Relaxed structures from a DFT study of BuSH adsorbed on Si(111), with one H on each top Si atom

They can include metastable forms and reference structures, such as a clean host or a free molecule. Learned potentials proposed many of the starting structures, and made any amorphous part.

A slab (C4H28SSi54), relaxed in r2SCAN+rVV10 with the first 27 atoms held:
87
Lattice="11.531 0 0 -5.7655 9.9862 0 0 0 31" pbc="T T F"
H 1.922 1.11 5
H 5.766 1.11 5
H 9.609 1.11 5
H 0 4.438 5
H 3.844 4.438 5
H 7.687 4.438 5
H -1.922 7.767 5
H 1.922 7.767 5
H 5.766 7.767 5
Si 1.922 1.11 6.496
Si 5.766 1.11 6.496
Si 9.609 1.11 6.496
Si 0 4.438 6.496
Si 3.844 4.438 6.496
Si 7.687 4.438 6.496
Si -1.922 7.767 6.496
Si 1.922 7.767 6.496
Si 5.766 7.767 6.496
Si 0 0 7.28
Si 3.844 0 7.28
Si 7.687 0 7.28
Si -1.922 3.329 7.28
Si 1.922 3.329 7.28
Si 5.766 3.329 7.28
Si -3.844 6.657 7.28
Si 0 6.657 7.28
Si 3.844 6.657 7.28
Si 0.001 0 9.629
Si 3.843 0.001 9.63
Si 7.687 0 9.626
Si -1.921 3.328 9.629
Si 1.924 3.328 9.63
Si 5.764 3.329 9.631
Si -3.845 6.657 9.63
Si 0.002 6.657 9.626
Si 3.845 6.656 9.63
Si 0.002 2.219 10.418
Si 3.845 2.219 10.424
Si 7.687 2.218 10.414
Si -1.919 5.548 10.409
Si 1.923 5.547 10.414
Si 5.767 5.547 10.424
Si -3.843 8.876 10.419
Si 0.001 8.876 10.409
Si 3.843 8.877 10.411
Si 0.003 2.219 12.771
Si 3.846 2.221 12.779
Si 7.687 2.214 12.765
Si -1.915 5.55 12.758
Si 1.925 5.548 12.764
Si 5.764 5.548 12.78
Si -3.842 8.878 12.772
Si 0.003 8.877 12.757
Si 3.84 8.878 12.76
Si 1.924 1.109 13.538
Si 5.767 1.103 13.531
Si 9.611 1.109 13.528
Si 0.003 4.439 13.528
Si 3.84 4.44 13.542
Si 7.698 4.436 13.514
Si -1.915 7.767 13.523
Si 1.922 7.766 13.525
Si 5.761 7.773 13.526
H 1.92 1.105 15.034
H 5.773 1.076 15.025
H 9.606 1.106 15.024
H -0.003 4.445 15.024
H 3.824 4.446 15.036
H 7.738 4.426 15.008
H -1.896 7.766 15.018
H 1.921 7.769 15.021
H 5.738 7.791 15.021
H 5.944 5.427 16.174
H -3.867 7.212 16.417
H 6.715 2.925 16.66
H 8.197 4.924 17.248
C 6.062 5.141 17.223
S 5.682 3.37 17.397
H -1.634 6.819 17.505
C -3.792 7.011 17.492
C 7.434 5.537 17.741
H 5.271 5.648 17.782
H -2.204 8.465 17.788
C -2.412 7.413 17.991
H 6.972 7.63 17.97
H 7.501 5.308 18.809
H -2.323 7.256 19.069

A slab (C4H28SSi54), relaxed in r2SCAN+rVV10 with the first 27 atoms held:
87
Lattice="11.531 0 0 -5.7655 9.9862 0 0 0 31" pbc="T T F"
H 1.922 1.11 5
H 5.766 1.11 5
H 9.609 1.11 5
H 0 4.438 5
H 3.844 4.438 5
H 7.687 4.438 5
H -1.922 7.767 5
H 1.922 7.767 5
H 5.766 7.767 5
Si 1.922 1.11 6.496
Si 5.766 1.11 6.496
Si 9.609 1.11 6.496
Si 0 4.438 6.496
Si 3.844 4.438 6.496
Si 7.687 4.438 6.496
Si -1.922 7.767 6.496
Si 1.922 7.767 6.496
Si 5.766 7.767 6.496
Si 0 0 7.28
Si 3.844 0 7.28
Si 7.687 0 7.28
Si -1.922 3.329 7.28
Si 1.922 3.329 7.28
Si 5.766 3.329 7.28
Si -3.844 6.657 7.28
Si 0 6.657 7.28
Si 3.844 6.657 7.28
Si 0.003 0 9.629
Si 3.844 0 9.629
Si 7.687 0.003 9.626
Si -1.922 3.328 9.628
Si 1.923 3.329 9.629
Si 5.766 3.331 9.631
Si 0.001 6.658 9.628
Si 3.846 6.655 9.63
Si 7.686 6.657 9.632
Si 0.001 2.219 10.414
Si 3.846 2.219 10.415
Si 7.688 2.219 10.418
Si -1.921 5.547 10.412
Si 1.923 5.548 10.414
Si 5.767 5.548 10.431
Si -3.841 8.876 10.422
Si 0.002 8.877 10.413
Si 3.843 8.878 10.406
Si 0 2.219 12.764
Si 3.846 2.219 12.765
Si 7.688 2.221 12.77
Si -1.921 5.543 12.76
Si 1.923 5.546 12.764
Si 5.767 5.544 12.789
Si -3.838 8.877 12.777
Si 0.005 8.879 12.763
Si 3.84 8.881 12.753
Si 1.923 1.114 13.528
Si 5.767 1.11 13.532
Si 9.611 1.109 13.527
Si 0.002 4.438 13.527
Si 3.839 4.434 13.536
Si 7.696 4.436 13.541
Si -1.91 7.761 13.523
Si 1.926 7.766 13.524
Si 5.758 7.775 13.518
H 1.92 1.131 15.023
H 5.763 1.106 15.028
H 9.616 1.099 15.023
H 0 4.439 15.023
H 3.814 4.419 15.03
H 7.714 4.425 15.035
H -1.884 7.748 15.018
H 1.933 7.769 15.021
H 5.724 7.814 15.011
H 7.493 6.789 16.159
H -3.291 9.153 16.437
H 4.935 6.247 16.674
C 7.198 6.739 17.21
H 5.982 8.507 17.267
S 5.835 5.547 17.384
C -3.496 9.103 17.512
H 1.071 0.921 17.568
H 2.791 1.201 17.843
H -3.499 6.285 17.753
C -4.642 8.125 17.751
C 1.967 0.512 18.04
H -2.583 8.717 17.978
H 6.66 8.057 18.819
H 1.795 0.495 19.118

A slab (C4H28SSi54), relaxed in r2SCAN+rVV10 with the first 27 atoms held:
87
Lattice="11.531 0 0 -5.7655 9.9862 0 0 0 31" pbc="T T F"
H 1.922 1.11 5
H 5.766 1.11 5
H 9.609 1.11 5
H 0 4.438 5
H 3.844 4.438 5
H 7.687 4.438 5
H -1.922 7.767 5
H 1.922 7.767 5
H 5.766 7.767 5
Si 1.922 1.11 6.496
Si 5.766 1.11 6.496
Si 9.609 1.11 6.496
Si 0 4.438 6.496
Si 3.844 4.438 6.496
Si 7.687 4.438 6.496
Si -1.922 7.767 6.496
Si 1.922 7.767 6.496
Si 5.766 7.767 6.496
Si 0 0 7.28
Si 3.844 0 7.28
Si 7.687 0 7.28
Si -1.922 3.329 7.28
Si 1.922 3.329 7.28
Si 5.766 3.329 7.28
Si -3.844 6.657 7.28
Si 0 6.657 7.28
Si 3.844 6.657 7.28
Si 0 -0.001 9.629
Si 3.846 0 9.63
Si -1.92 3.328 9.626
Si 1.924 3.329 9.631
Si 5.765 3.328 9.63
Si -3.844 6.657 9.626
Si 0.003 6.657 9.63
Si 3.843 6.656 9.63
Si 1.923 9.985 9.629
Si 0.001 2.219 10.413
Si 3.845 2.218 10.423
Si 7.69 2.219 10.412
Si -1.921 5.547 10.408
Si 1.923 5.547 10.423
Si 5.767 5.548 10.414
Si -3.842 8.875 10.412
Si 0.002 8.876 10.419
Si 3.845 8.875 10.418
Si -0.001 2.221 12.763
Si 3.848 2.221 12.779
Si 7.693 2.22 12.761
Si -1.92 5.545 12.756
Si 1.926 5.545 12.778
Si 5.769 5.546 12.763
Si -3.842 8.87 12.762
Si 0.004 8.874 12.771
Si 3.845 8.874 12.771
Si 1.919 1.104 13.517
Si 5.777 1.11 13.527
Si 9.613 1.108 13.528
Si -0.001 4.439 13.529
Si 3.852 4.441 13.54
Si 7.692 4.438 13.525
Si -1.919 7.76 13.522
Si 1.925 7.764 13.539
Si 5.769 7.764 13.529
H 1.891 1.083 15.012
H 5.805 1.12 15.023
H 9.615 1.113 15.024
H -0.029 4.444 15.023
H 7.696 4.439 15.021
H 3.862 4.453 15.033
H -1.924 7.74 15.016
H 1.923 7.768 15.034
H 5.775 7.763 15.025
H 3.67 2.188 16.173
H -1.487 9.76 16.386
H 1.177 2.907 16.699
C 3.395 2.227 17.23
H 2.07 0.54 17.259
S 2.114 3.5 17.459
H -3.002 8.073 17.481
C -1.683 9.793 17.464
C 3.005 0.85 17.741
H -1.303 7.668 17.726
H 4.263 2.612 17.771
H 5.022 0.118 17.934
C -2.074 8.405 17.953
H 2.792 0.905 18.812
H -2.235 8.402 19.034

A slab (C4H28SSi54), relaxed in r2SCAN+rVV10 with the first 27 atoms held:
87
Lattice="11.531 0 0 -5.7655 9.9862 0 0 0 31" pbc="T T F"
H 1.922 1.11 5
H 5.766 1.11 5
H 9.609 1.11 5
H 0 4.438 5
H 3.844 4.438 5
H 7.687 4.438 5
H -1.922 7.767 5
H 1.922 7.767 5
H 5.766 7.767 5
Si 1.922 1.11 6.496
Si 5.766 1.11 6.496
Si 9.609 1.11 6.496
Si 0 4.438 6.496
Si 3.844 4.438 6.496
Si 7.687 4.438 6.496
Si -1.922 7.767 6.496
Si 1.922 7.767 6.496
Si 5.766 7.767 6.496
Si 0 0 7.28
Si 3.844 0 7.28
Si 7.687 0 7.28
Si -1.922 3.329 7.28
Si 1.922 3.329 7.28
Si 5.766 3.329 7.28
Si -3.844 6.657 7.28
Si 0 6.657 7.28
Si 3.844 6.657 7.28
Si 0.002 0 9.627
Si 7.686 -0.001 9.63
Si -1.921 3.329 9.628
Si 1.922 3.329 9.63
Si 5.766 3.329 9.629
Si -3.843 6.658 9.628
Si 0.001 6.658 9.631
Si 3.843 6.656 9.629
Si -1.921 9.985 9.63
Si 0.001 2.218 10.414
Si 3.844 2.218 10.413
Si 7.689 2.219 10.413
Si -1.921 5.547 10.413
Si 1.922 5.547 10.423
Si 5.768 5.548 10.413
Si -3.843 8.877 10.417
Si 0 8.876 10.425
Si 3.846 8.877 10.408
Si 0.003 2.216 12.765
Si 3.844 2.217 12.763
Si 7.689 2.22 12.763
Si -1.922 5.549 12.763
Si 1.923 5.545 12.779
Si 5.769 5.548 12.763
Si -3.842 8.876 12.768
Si -0.003 8.877 12.781
Si 3.851 8.878 12.756
Si 1.925 1.108 13.533
Si 5.768 1.115 13.529
Si 9.611 1.108 13.525
Si -0.005 4.433 13.527
Si 3.852 4.434 13.525
Si 7.69 4.437 13.527
Si -1.926 7.762 13.537
Si 1.931 7.772 13.52
Si 5.767 7.766 13.528
H 1.926 1.113 15.028
H 5.77 1.141 15.024
H 9.608 1.102 15.021
H -0.024 4.42 15.023
H 3.873 4.423 15.019
H 7.69 4.438 15.023
H -1.941 7.761 15.031
H 1.965 7.793 15.014
H 5.758 7.766 15.024
H 0.117 6.842 16.194
H 1.992 5.225 16.351
H 0.633 9.386 16.739
C 0.223 7.102 17.251
H 2.326 7.528 17.262
C 2.079 5.398 17.43
H 4.208 5.799 17.383
S -0.324 8.82 17.495
H 3.81 4.1 17.644
C 1.634 6.824 17.74
H -0.506 6.499 17.8
H 1.393 4.688 17.907
C 3.507 5.122 17.878
H 1.694 7.019 18.815
H 3.615 5.265 18.956
